Relaxed structures from a DFT study of a free-standing (011) film of 8 cation layers cut from polar orthorhombic (Pca21) Hf0.5Zr0.5O2; polar axis c, Hf and Zr in alternate planes, with 1 × (O replaced by N on the positive face and H⁺ added on the negative face) per 37 Å² cell

They can include metastable forms, forms that only their symmetry keeps from distorting, and reference structures, such as a clean host or a free molecule. Many lattices were held, and may come from another functional. Learned potentials proposed many of the starting structures, and made any amorphous part.

A film (1 H, 8 Hf, 1 N, 31 O and 8 Zr atoms), relaxed in r2SCAN+rVV10:
49
Lattice="5.2481 0 0 0.0182 7.1418 0 0 0 27.4" pbc="T T F"
O 4.069 1.685 7.014
O 1.362 1.774 7.028
O 0.925 5.303 7.242
Hf 0.199 0.101 7.376
O 3.595 4.51 7.478
Zr 5.244 3.373 7.557
Hf 2.733 1.651 8.632
O 3.954 6.96 8.716
Zr 2.444 5.369 8.869
N 1.297 0.12 9.033
O 1.571 3.388 9.185
O 4.39 2.752 9.32
O 3.841 5.127 10.54
Zr 5.055 7.048 10.621
O 1.239 5.379 10.837
O 3.225 1.014 10.861
Hf 0.132 3.587 10.893
O 0.631 1.589 11.44
O 3.982 3.37 12.391
Hf 2.772 5.221 12.4
Zr 2.436 1.719 12.546
O 1.382 3.638 12.655
O 4.52 6.388 12.662
O 1.891 6.875 13.19
O 3.814 1.553 14.176
Zr 5.04 3.411 14.288
Hf 0.133 7.115 14.344
O 3.242 4.589 14.427
O 1.179 1.819 14.457
O 0.611 5.132 14.967
O 3.972 6.892 15.916
Hf 2.729 1.645 15.997
Zr 2.393 5.268 16.107
O 1.339 0.034 16.234
O 4.461 2.844 16.3
O 1.823 3.3 16.761
O 3.778 5.119 17.741
Zr 5.039 6.949 17.743
O 3.251 1.009 17.965
O 1.167 5.361 18.035
Hf 0.042 3.514 18.114
O 0.61 1.52 18.507
Hf 2.669 5.123 19.492
Zr 2.339 1.664 19.583
O 3.827 3.266 19.568
O 1.377 3.566 19.846
O 4.536 6.291 19.776
O 2.031 6.923 20.312
H 0.03 6.43 20.386

A film (1 H, 8 Hf, 1 N, 31 O and 8 Zr atoms), relaxed in r2SCAN+rVV10:
49
Lattice="5.2481 0 0 0.0182 7.1418 0 0 0 27.3" pbc="T T F"
O 1.536 1.492 6.986
O 4.281 1.502 6.989
O 4.28 5 7.017
O 1.493 5.182 7.19
Zr 0.211 3.252 7.392
Hf 0.341 6.941 7.352
Hf 2.889 1.519 8.569
Zr 2.973 4.971 8.587
O 4.102 6.868 8.757
O 1.363 0.013 9.038
O 1.585 3.227 9.029
N 4.19 3.201 8.961
O 3.781 5.184 10.574
O 3.307 1.123 10.717
Hf 0.082 3.55 10.715
Zr 5.115 6.961 10.664
O 1.154 5.289 10.81
O 0.661 1.599 11.243
O 4 3.362 12.305
Hf 2.708 5.189 12.339
Zr 2.446 1.722 12.433
O 1.385 3.576 12.59
O 4.44 6.455 12.628
O 1.815 6.9 13.007
O 3.792 1.562 14.102
Zr 5.042 3.406 14.188
Hf 0.12 7.126 14.289
O 1.168 1.804 14.386
O 3.242 4.592 14.357
O 0.625 5.138 14.853
O 3.966 6.892 15.849
Hf 2.722 1.649 15.923
Zr 2.388 5.257 16.037
O 1.337 0.024 16.163
O 4.454 2.847 16.225
O 1.812 3.301 16.685
O 3.769 5.118 17.673
Zr 5.032 6.948 17.677
O 3.246 1.013 17.894
Hf 0.03 3.509 18.039
O 1.156 5.355 17.964
O 0.605 1.518 18.433
Hf 2.659 5.12 19.422
Zr 2.332 1.663 19.513
O 3.82 3.265 19.499
O 4.526 6.296 19.708
O 1.37 3.562 19.775
O 2.019 6.92 20.239
H 0.024 6.428 20.314

A film (1 H, 8 Hf, 1 N, 31 O and 8 Zr atoms), relaxed in r2SCAN+rVV10:
49
Lattice="5.2481 0 0 0.0182 7.1418 0 0 0 27.4" pbc="T T F"
O 4.152 1.684 6.988
O 1.428 1.721 7.127
O 0.991 5.297 7.31
Hf 0.194 0.072 7.409
O 3.645 4.42 7.469
Zr 0.103 3.345 7.591
Hf 2.855 1.604 8.663
N 4.008 6.924 8.755
Zr 2.571 5.328 8.861
O 1.347 0.11 9.072
O 1.634 3.354 9.24
O 4.451 2.743 9.325
O 3.849 5.063 10.596
Zr 5.028 7.008 10.655
O 1.251 5.385 10.844
O 3.225 1.028 10.886
Hf 0.17 3.569 10.918
O 0.643 1.56 11.436
O 4.002 3.342 12.429
Hf 2.767 5.192 12.429
Zr 2.433 1.695 12.574
O 1.391 3.612 12.678
O 4.493 6.387 12.684
O 1.878 6.852 13.212
O 3.801 1.529 14.211
Zr 5.03 3.385 14.321
Hf 0.125 7.093 14.369
O 1.167 1.795 14.483
O 3.235 4.568 14.456
O 0.605 5.112 14.984
O 3.964 6.867 15.945
Hf 2.718 1.622 16.026
Zr 2.384 5.245 16.134
O 1.329 0.01 16.259
O 4.449 2.822 16.331
O 1.81 3.279 16.783
O 3.769 5.096 17.768
Zr 5.029 6.926 17.769
O 3.241 0.984 17.993
Hf 0.032 3.493 18.142
O 1.158 5.338 18.062
O 0.601 1.498 18.532
Hf 2.66 5.101 19.519
Zr 2.327 1.641 19.61
O 3.817 3.242 19.595
O 4.527 6.268 19.804
O 1.367 3.544 19.872
O 2.02 6.901 20.34
H 0.022 6.406 20.412

A film (1 H, 8 Hf, 1 N, 31 O and 8 Zr atoms), relaxed in r2SCAN+rVV10:
49
Lattice="5.2481 0 0 0.0182 7.1418 0 0 0 27.4" pbc="T T F"
O 1.385 1.637 7.044
O 4.091 1.645 7.022
O 1.043 5.329 7.193
Hf 0.174 0.048 7.367
O 3.767 4.629 7.418
Zr 0.097 3.337 7.562
Hf 2.759 1.643 8.67
Zr 2.508 5.236 8.805
O 4.032 6.969 8.785
O 1.325 0.066 9.03
N 1.578 3.379 9.139
O 4.348 2.784 9.288
O 3.848 5.118 10.55
Zr 5.037 7.024 10.692
O 3.191 0.99 10.846
Hf 0.171 3.6 10.832
O 1.235 5.43 10.861
O 0.619 1.576 11.409
O 3.974 3.352 12.369
Hf 2.756 5.208 12.386
Zr 2.431 1.727 12.54
O 1.37 3.629 12.633
O 4.493 6.404 12.664
O 1.881 6.875 13.187
O 3.808 1.549 14.168
Zr 5.025 3.408 14.257
Hf 0.135 7.119 14.35
O 1.175 1.824 14.445
O 3.231 4.58 14.415
O 0.604 5.127 14.95
O 3.964 6.887 15.91
Hf 2.725 1.646 15.99
Zr 2.384 5.261 16.095
O 1.33 0.032 16.224
O 4.455 2.841 16.288
O 1.817 3.297 16.756
O 3.769 5.115 17.731
Zr 5.029 6.945 17.737
O 3.242 1.005 17.957
O 1.158 5.357 18.024
Hf 0.032 3.51 18.101
O 0.6 1.517 18.497
Hf 2.659 5.119 19.482
Zr 2.327 1.662 19.574
O 3.817 3.262 19.557
O 1.367 3.564 19.836
O 4.528 6.286 19.768
O 2.021 6.92 20.301
H 0.021 6.424 20.378

A film (1 H, 8 Hf, 1 N, 31 O and 8 Zr atoms), relaxed in r2SCAN+rVV10:
49
Lattice="5.2481 0 0 0.0182 7.1418 0 0 0 27.3" pbc="T T F"
O 1.454 1.501 6.987
O 4.208 1.568 7.031
O 1.406 5.201 7.037
O 4.185 5.018 7.179
Hf 0.27 6.948 7.337
Zr 0.24 3.289 7.419
Hf 2.814 1.554 8.577
Zr 2.773 5.072 8.62
O 4.156 6.963 8.814
O 1.492 7.009 8.947
O 4.169 3.167 9.027
N 1.553 3.311 9.012
O 3.792 5.167 10.551
O 3.269 1.133 10.726
Hf 0.134 3.581 10.707
Zr 5.097 6.974 10.684
O 1.162 5.35 10.86
O 0.649 1.599 11.217
O 3.995 3.366 12.303
Hf 2.717 5.195 12.336
Zr 2.443 1.732 12.436
O 1.371 3.581 12.563
O 4.42 6.473 12.625
O 1.812 6.908 13.031
O 3.784 1.569 14.103
Zr 5.024 3.412 14.181
Hf 0.116 7.138 14.291
O 1.157 1.822 14.385
O 3.223 4.594 14.353
O 0.608 5.145 14.848
O 3.95 6.898 15.846
Hf 2.709 1.66 15.921
Zr 2.372 5.266 16.033
O 1.32 0.035 16.159
O 4.437 2.856 16.223
O 1.797 3.31 16.685
O 3.751 5.127 17.669
Zr 5.014 6.956 17.674
O 3.227 1.02 17.891
Hf 0.012 3.519 18.034
O 1.138 5.364 17.958
O 0.585 1.528 18.429
Hf 2.64 5.129 19.417
Zr 2.311 1.673 19.508
O 3.799 3.273 19.493
O 4.508 6.301 19.704
O 1.349 3.573 19.772
O 2 6.929 20.234
H 5.251 6.436 20.313
